Relaxed surfaces of Li6AuTl (R-3m)

Miller indices refer to the conventional cell with roughly a = 4.5 Å, c = 22.1 Å. A slab's termination, or an adsorbate's site, needn't be the most stable one. Unless it was free, the lattice is the bulk crystal's, which may come from another functional.

A (01-12) slab (3 Au, 18 Li and 3 Tl atoms), relaxed in r2SCAN+rVV10:
24
Lattice="4.5471 0 0 0 7.8435 0 0 0 25.4896" pbc="T T F"
Li 0 0.259 7.239
Li 0 3.245 7.891
Li 2.274 6.23 8.2
Tl 2.274 1.334 8.758
Au 0 5.37 9.404
Li 0 0.049 9.932
Li 2.274 3.967 9.945
Li 0 2.68 10.667
Li 2.274 6.522 11.031
Li 2.274 1.396 11.695
Li 0 5.119 11.996
Au 2.274 3.889 12.745
Tl 0 7.811 12.745
Li 0 2.66 13.494
Li 2.274 6.383 13.794
Li 2.274 1.257 14.459
Li 0 5.099 14.823
Li 2.274 3.812 15.545
Li 0 7.73 15.558
Au 0 2.409 16.085
Tl 2.274 6.445 16.731
Li 2.274 1.549 17.29
Li 0 4.534 17.599
Li 0 7.52 18.25

A (21-37) slab (8 Au, 48 Li and 8 Tl atoms), relaxed in r2SCAN+rVV10 with the first 24 atoms held:
64
Lattice="10.1426 0 0 -3.0078 9.6864 0 0 0 25.0475" pbc="T T F"
Au 4.077 6.602 10.568
Li -1.074 8.262 10.786
Li 7.051 0.143 10.932
Li 1.965 1.754 11.112
Tl 7.11 3.301 11.241
Li 2.112 4.848 11.37
Li 7.169 6.46 11.551
Li 2.143 8.027 11.696
Au 0 0 11.915
Li 4.991 1.66 12.133
Li -0.034 3.227 12.279
Li 5.023 4.838 12.459
Tl 0.025 6.385 12.588
Li 5.17 7.932 12.717
Li 0.084 9.544 12.898
Li 8.209 1.424 13.043
Au 3.058 3.084 13.262
Li 8.049 4.744 13.481
Li 3.024 6.311 13.626
Li -2.062 7.922 13.806
Tl 3.083 9.469 13.935
Li 1.093 1.33 14.065
Li 6.149 2.941 14.245
Li 1.124 4.508 14.39
Li 6.336 8.183 7.045
Li -0.049 2.099 7.119
Li 0.164 5.148 7.381
Li 0.106 8.594 7.471
Li 2.929 2.156 7.966
Tl 7.973 3.653 8.076
Au 8.284 0.539 8.29
Li 3.046 5.246 8.454
Tl -1.84 6.835 8.533
Li 3.323 8.389 8.613
Li 6.005 1.834 8.753
Li 0.909 0.195 8.958
Au 1.142 3.499 9.237
Li 5.979 5.318 9.231
Li 0.98 6.794 9.659
Tl 4.026 0.206 9.825
Li 6.022 8.251 9.82
Li 9.303 1.885 10.158
Li 4.056 3.362 10.348
Li -0.877 4.902 10.338
Au 6.083 6.227 14.549
Li 6.078 9.396 14.831
Li 3.922 1.26 14.922
Li 1.03 7.878 14.951
Li 4.107 4.601 15.329
Tl 9.196 2.829 15.414
Li -0.916 6.001 15.473
Au -1.064 9.216 15.878
Li 4.035 7.508 16.009
Li 7.09 1.214 16.379
Li 2.209 2.724 16.403
Li 6.923 4.439 16.495
Tl 1.819 5.842 16.724
Li 7.042 7.482 16.659
Au 4.939 2.678 16.784
Li 4.296 0.108 17.218
Li 0.199 0.822 17.257
Li -0.182 4.169 17.754
Li -0.302 7.469 17.777
Li 3.959 4.716 18.17

A (01-18) slab (5 Au, 30 Li and 5 Tl atoms), relaxed in r2SCAN+rVV10:
40
Lattice="4.5471 0 0 0 12.8413 0 0 0 23.6596" pbc="T T F"
Li 0 1.818 6.994
Li 0 4.865 7.158
Li 0 10.935 7.18
Li 0 8.094 7.298
Tl 2.274 3.34 7.394
Li 2.274 0.108 7.457
Li 2.274 6.427 7.608
Au 2.274 9.437 7.676
Tl 0 0.05 9.322
Au 0 6.345 9.461
Li 2.274 11.174 9.517
Li 0 3.302 9.551
Li 2.274 1.7 9.654
Li 2.274 7.855 9.711
Li 0 9.515 9.659
Li 2.274 4.876 9.804
Li 2.274 12.807 11.621
Li 0 1.59 11.818
Au 2.274 3.181 11.83
Li 0 4.771 11.841
Li 0 7.833 11.817
Tl 2.274 9.601 11.83
Li 0 11.37 11.842
Li 2.274 6.396 12.038
Li 2.274 1.485 13.855
Li 2.274 11.348 13.949
Li 2.274 4.662 14.006
Li 0 9.688 14.001
Li 0 3.059 14.108
Li 2.274 8.029 14.142
Au 0 0.016 14.198
Tl 0 6.312 14.337
Au 2.274 9.766 15.984
Li 2.274 12.776 16.052
Li 2.274 6.254 16.203
Tl 2.274 3.022 16.266
Li 0 11.109 16.362
Li 0 1.496 16.502
Li 0 8.268 16.48
Li 0 4.544 16.665

A (10-17) slab (10 Au, 60 Li and 10 Tl atoms), relaxed in r2SCAN+rVV10 with the first 30 atoms held:
80
Lattice="9.0941 0 0 -2.2735 11.7922 0 0 0 26.741" pbc="T T F"
Li 0 10.387 11.303
Li 4.547 10.387 11.303
Li 0 3.435 11.569
Li 4.547 3.435 11.569
Li 2.274 8.222 11.9
Li 6.821 8.222 11.9
Tl 2.274 1.294 12.136
Tl 6.821 1.294 12.136
Li 0 6.157 12.373
Li 4.547 6.157 12.373
Li 2.274 10.945 12.704
Li 6.821 10.945 12.704
Li 2.274 3.992 12.97
Li 6.821 3.992 12.97
Au 0 8.724 13.37
Au 4.547 8.724 13.37
Li 0 1.663 13.771
Li 4.547 1.663 13.771
Li 2.274 6.503 14.037
Li 6.821 6.503 14.037
Li 0 11.291 14.368
Li 4.547 11.291 14.368
Tl 0 4.362 14.605
Tl 4.547 4.362 14.605
Li 2.274 9.225 14.841
Li 6.821 9.225 14.841
Li 2.274 2.221 15.172
Li 6.821 2.221 15.172
Li 0 7.061 15.438
Li 4.547 7.061 15.438
Tl -0.019 4.848 7.036
Li 6.682 2.939 7.218
Li 2.4 2.958 7.23
Li 4.561 0.126 7.432
Li -0.01 0.257 7.367
Li -0.009 9.411 7.816
Li 4.56 9.492 7.853
Li 2.102 6.947 8.506
Li 6.986 6.964 8.527
Au -0.008 2.555 8.658
Au 4.548 2.414 8.758
Li 2.253 0.519 9.148
Li 6.847 0.544 9.157
Li 4.545 5.048 9.28
Tl 2.271 9.849 9.488
Tl 6.831 9.917 9.489
Li 0.006 5.218 9.713
Li 2.243 3.288 9.933
Li 6.849 3.299 9.929
Li 4.546 7.807 10.264
Li 0.002 7.917 10.323
Li 4.544 0.724 10.621
Li 0.008 0.815 10.588
Au 2.322 5.766 10.926
Au 6.778 5.761 10.939
Au -2.231 11.686 15.802
Au 2.226 11.682 15.815
Li 2.276 4.932 16.12
Li 6.812 4.84 16.153
Li 4.545 9.531 16.418
Li 0.001 9.641 16.477
Li -0.028 2.356 16.812
Li 4.577 2.367 16.808
Li 6.815 0.438 17.028
Tl 6.81 7.53 17.252
Tl 2.276 7.599 17.253
Li 2.275 0.607 17.461
Li -0.026 5.111 17.584
Li 4.568 5.136 17.593
Au 2.273 3.241 17.983
Au 6.828 3.101 18.083
Li 2.445 10.501 18.235
Li 6.655 10.484 18.214
Li -0.013 7.956 18.888
Li 4.556 8.037 18.925
Li 2.259 5.53 19.309
Li 6.83 5.398 19.374
Li 0.138 2.717 19.523
Li 4.421 2.698 19.511
Tl 6.839 0.807 19.705

A (11-29) slab (14 Au, 84 Li and 14 Tl atoms), relaxed in r2SCAN+rVV10:
112
Lattice="10.1426 0 0 2.0385 15.619 0 0 0 26.0958" pbc="T T F"
Li 4.325 3.182 6.953
Li 5.227 11.094 7.021
Li 7.695 4.835 7.347
Li 8.828 12.751 7.363
Li 2.593 0.138 7.547
Li 0.754 2.542 7.601
Au 2.04 15.586 7.598
Li 1.906 10.846 7.848
Tl 4.989 5.584 8.107
Tl 6.155 13.432 8.119
Li 9.162 9.436 8.322
Li 5.447 0.343 8.393
Li 8.252 1.595 8.427
Li 6.288 8.146 8.378
Li 2.042 4.973 8.521
Li 3.106 7.725 8.573
Li 3.31 13.439 8.656
Au 9.313 4.026 9.18
Tl 3.193 2.301 9.316
Au 10.124 11.74 9.34
Li 6.074 3.117 9.425
Li 9.817 6.651 9.429
Tl 4.211 10.13 9.423
Li 7.112 10.949 9.389
Li 10.772 14.367 9.411
Li 0.518 1.008 9.889
Li 7.216 5.651 10.025
Li 8.151 13.511 10.127
Li 11.262 9.225 10.222
Li 4.054 4.745 10.543
Au 7.924 8.238 10.542
Li 5.716 15.216 10.46
Au 6.923 0.474 10.563
Li 5.153 12.518 10.605
Li 5.052 7.317 10.721
Li 2.214 11.718 10.732
Li 1.156 3.748 10.806
Li 8.144 2.801 11.121
Tl 1.995 6.528 11.217
Li 8.984 10.58 11.256
Tl 3.082 14.25 11.544
Li 4.96 1.922 11.559
Li 5.992 9.749 11.617
Li 9.186 5.28 11.947
Li 10.243 13.095 11.919
Li 2.163 1.245 12.031
Li 3.231 9 11.973
Li 8.988 0.197 12.152
Au 6.083 4.391 12.168
Li 9.9 7.912 12.341
Au 7.102 12.15 12.254
Li 7.869 14.754 12.72
Li 3.204 3.693 12.766
Li 6.946 6.913 12.808
Li 4.13 11.446 12.824
Tl 11.149 10.444 12.988
Tl 10.105 2.667 13.108
Li 6.982 1.665 13.272
Li 4.166 6.198 13.288
Li 7.908 9.418 13.33
Li 5.282 13.976 13.376
Au 4.01 0.962 13.842
Li 1.212 5.199 13.755
Au 5.029 8.72 13.928
Li 2.124 12.914 13.944
Li 7.881 4.111 14.123
Li 1.926 7.831 14.149
Li 8.949 11.866 14.065
Li 0.869 0.016 14.177
Li 5.12 3.362 14.479
Li 6.152 11.189 14.537
Tl 10.068 14.48 14.552
Li 2.128 2.531 14.839
Tl 9.117 6.583 14.878
Li 2.968 10.31 14.975
Li 9.956 9.363 15.29
Li 8.898 1.393 15.364
Li 6.06 5.794 15.375
Li 5.959 0.593 15.491
Au 4.189 12.637 15.533
Au 3.188 4.873 15.554
Li 7.058 8.366 15.553
Li 7.435 13.514 15.636
Li 9.992 3.886 15.874
Li 4.999 15.219 15.969
Li 3.896 7.46 16.07
Li 10.594 12.103 16.207
Li 4 2.162 16.707
Tl 6.901 2.981 16.673
Li 1.295 6.46 16.667
Li 5.038 9.994 16.671
Li 2.378 14.363 16.684
Au 0.988 1.371 16.756
Tl 7.919 10.81 16.779
Au 1.799 9.085 16.916
Li 9.841 15.292 17.439
Li 8.006 5.386 17.523
Li 9.07 8.138 17.574
Li 4.824 4.965 17.718
Li 2.86 11.516 17.669
Li 5.665 12.768 17.703
Li 1.95 3.675 17.774
Tl 6.123 7.527 17.989
Tl 6.995 15.298 17.977
Li 9.206 2.265 18.248
Li 10.358 10.57 18.494
Li 8.519 12.973 18.549
Au 11.11 13.144 18.498
Li 2.284 0.36 18.733
Li 3.417 8.276 18.748
Li 5.885 2.017 19.075
Li 6.787 9.93 19.143

A (11-20) slab (5 Au, 30 Li and 5 Tl atoms), relaxed in r2SCAN+rVV10:
40
Lattice="7.8435 0 0 -2.636 7.4215 0 0 0 23.4941" pbc="T T F"
Li 2.352 0.924 6.941
Li 2.856 6.498 6.941
Li -0.002 2.64 7.223
Li 5.21 4.781 7.223
Li 5.131 1.916 7.386
Tl 2.604 3.711 7.366
Li 0.076 5.505 7.386
Au 0 0 7.613
Tl 3.922 0 9.253
Au -1.318 3.711 9.355
Li 1.373 1.798 9.522
Li 3.835 5.623 9.522
Li 6.578 1.02 9.591
Li 4.053 2.85 9.589
Li 1.154 4.572 9.589
Li -1.371 6.402 9.591
Au 0 0 11.747
Li 2.597 0.839 11.747
Li 5.183 1.866 11.747
Li -0.112 2.777 11.747
Tl 2.604 3.711 11.747
Li 5.319 4.645 11.747
Li 0.025 5.556 11.747
Li 2.61 6.583 11.747
Li 6.578 1.02 13.903
Li 4.053 2.85 13.905
Li 1.154 4.572 13.905
Li -1.371 6.402 13.903
Li 1.373 1.798 13.973
Li 3.835 5.623 13.973
Au -1.318 3.711 14.139
Tl 3.922 0 14.241
Au 0 0 15.881
Li 5.131 1.916 16.108
Tl 2.604 3.711 16.128
Li 0.076 5.505 16.108
Li -0.002 2.64 16.272
Li 5.21 4.781 16.272
Li 2.352 0.924 16.553
Li 2.856 6.498 16.553

A (31-42) slab (10 Au, 60 Li and 10 Tl atoms), relaxed in r2SCAN+rVV10:
80
Lattice="7.8435 0 0 2.5715 15.5239 0 0 0 25.2566" pbc="T T F"
Li 2.448 1.216 7.233
Li 7.055 2.599 7.154
Li 4.338 8.83 7.652
Li 8.15 15.097 7.712
Li 6.815 6.815 7.946
Tl 1.731 7.611 8.016
Au 0.237 0.244 8.116
Li 1.203 4.828 8.249
Li 5.305 13.934 8.307
Li 4.196 5.932 8.452
Li 2.559 13.083 8.466
Li 4.213 3.182 8.783
Tl 7.727 12.368 8.812
Au 6.599 4.329 9.105
Li 7.684 9.495 9.161
Li 5.218 11.123 9.297
Li 2.467 10.32 9.488
Li 1.26 2.335 9.553
Li 6.526 1.66 9.69
Tl 3.851 0.621 9.779
Au 5.482 8.434 9.975
Li 3.082 7.693 10.333
Li 3.8 15.166 10.329
Li 8.021 6.758 10.409
Li 8.978 14.535 10.484
Tl 2.695 4.881 10.72
Li 5.449 5.875 10.839
Li 6.268 13.466 10.94
Au 3.755 12.595 10.957
Li 9.113 11.875 11.288
Li 5.216 3.252 11.397
Li 7.878 4.011 11.412
Li 6.65 10.714 11.575
Li 2.613 2.257 11.868
Tl 9.142 9.066 11.938
Li 4.053 9.995 11.867
Au 7.846 1.35 12.025
Li 5.208 0.583 12.355
Li 6.507 8.132 12.413
Li 5.135 15.217 12.569
Li 3.962 7.185 12.688
Li 2.59 14.27 12.844
Li 1.317 6.295 12.902
Au 6.523 5.528 13.232
Tl 7.798 13.336 13.318
Li 3.913 4.62 13.389
Li 5.044 12.406 13.39
Li 2.447 11.688 13.682
Li 6.491 2.867 13.844
Li 1.309 3.625 13.86
Li 7.827 10.527 13.969
Li 2.829 8.935 14.316
Au 5.342 9.807 14.3
Li 1.077 1.003 14.418
Tl 3.831 1.997 14.536
Li 6.348 0.119 14.847
Li 7.962 7.867 14.773
Li 5.297 7.235 14.927
Li 6.015 14.708 14.923
Au 3.615 13.967 15.281
Tl 2.674 6.257 15.478
Li 7.843 5.218 15.567
Li 5.265 4.543 15.703
Li 6.63 12.081 15.769
Li 3.879 11.279 15.959
Li 9.257 12.906 16.095
Au 7.77 2.549 16.152
Tl 9.213 10.033 16.444
Li 2.312 3.696 16.474
Li 2.33 0.946 16.804
Li 6.538 9.319 16.791
Li 3.792 8.468 16.95
Li 5.322 2.05 17.008
Au 6.289 6.634 17.141
Tl 7.366 14.791 17.241
Li 7.554 0.063 17.31
Li 8.79 7.305 17.544
Li 4.759 13.571 17.605
Li 4.078 5.661 18.023
Li 7.315 4.278 18.102

A (0 1 -1 11) slab (6 Au, 36 Li and 6 Tl atoms), relaxed in r2SCAN+rVV10 with the first 19 atoms held:
48
Lattice="4.5471 0 0 2.2735 16.2207 0 0 0 24.8029" pbc="T T F"
Li 4.547 15.156 10.426
Li 4.547 0.596 10.789
Li 2.274 2.103 10.851
Tl 4.547 3.746 11.181
Li 2.274 5.389 11.51
Li 4.547 6.896 11.573
Li 2.274 8.556 11.936
Au 4.547 10.104 12.078
Li 2.274 11.651 12.22
Li 4.547 13.311 12.583
Li 2.274 14.818 12.645
Tl 2.274 0.241 12.975
Li 4.547 1.884 13.305
Li 2.274 3.39 13.367
Li 4.547 5.051 13.73
Au 2.274 6.598 13.872
Li 4.547 8.146 14.014
Li 2.274 9.806 14.377
Li 4.547 11.313 14.44
Li 2.274 9.364 7.131
Li 4.547 7.644 7.316
Tl 4.547 10.779 7.702
Li 2.274 12.34 7.767
Li 4.547 13.86 8.229
Li 2.274 15.644 8.251
Li 4.547 2.293 8.563
Au 2.274 0.808 8.712
Li 2.274 4.111 9.056
Li 4.547 5.689 9.21
Tl 2.274 7.27 9.222
Li 4.547 8.852 9.756
Li 2.274 10.423 9.834
Au 2.274 13.622 10.145
Li 4.547 12.065 10.225
Tl 2.274 12.894 14.943
Li 4.547 14.556 14.993
Li 2.274 16.17 15.174
Li 2.274 1.668 15.536
Au 4.547 3.175 15.511
Li 2.274 4.485 15.932
Li 4.547 6.23 15.994
Li 2.274 7.826 16.325
Tl 4.547 9.409 16.536
Li 4.547 12.585 16.835
Li 2.274 10.846 17.126
Au 4.547 15.916 17.11
Li 2.274 14.548 17.405
Li 4.547 1.423 17.572
